Relaxed crystal structures

BiBO3 (P21/c), relaxed in HSE06:
{"group": "P2_1/c", "cell": {"a": 6.621, "b": 5.068, "c": 8.433, "beta": 108.75}, "sites": [["Bi", "4e", 0.2461, 0.2254, 0.1224], ["B", "4e", 0.2854, 0.7475, 0.8843], ["O", "4e", 0.1652, 0.6315, 0.469], ["O", "4e", 0.2548, 0.0184, 0.3525], ["O", "4e", 0.4256, 0.6094, 0.329]]}
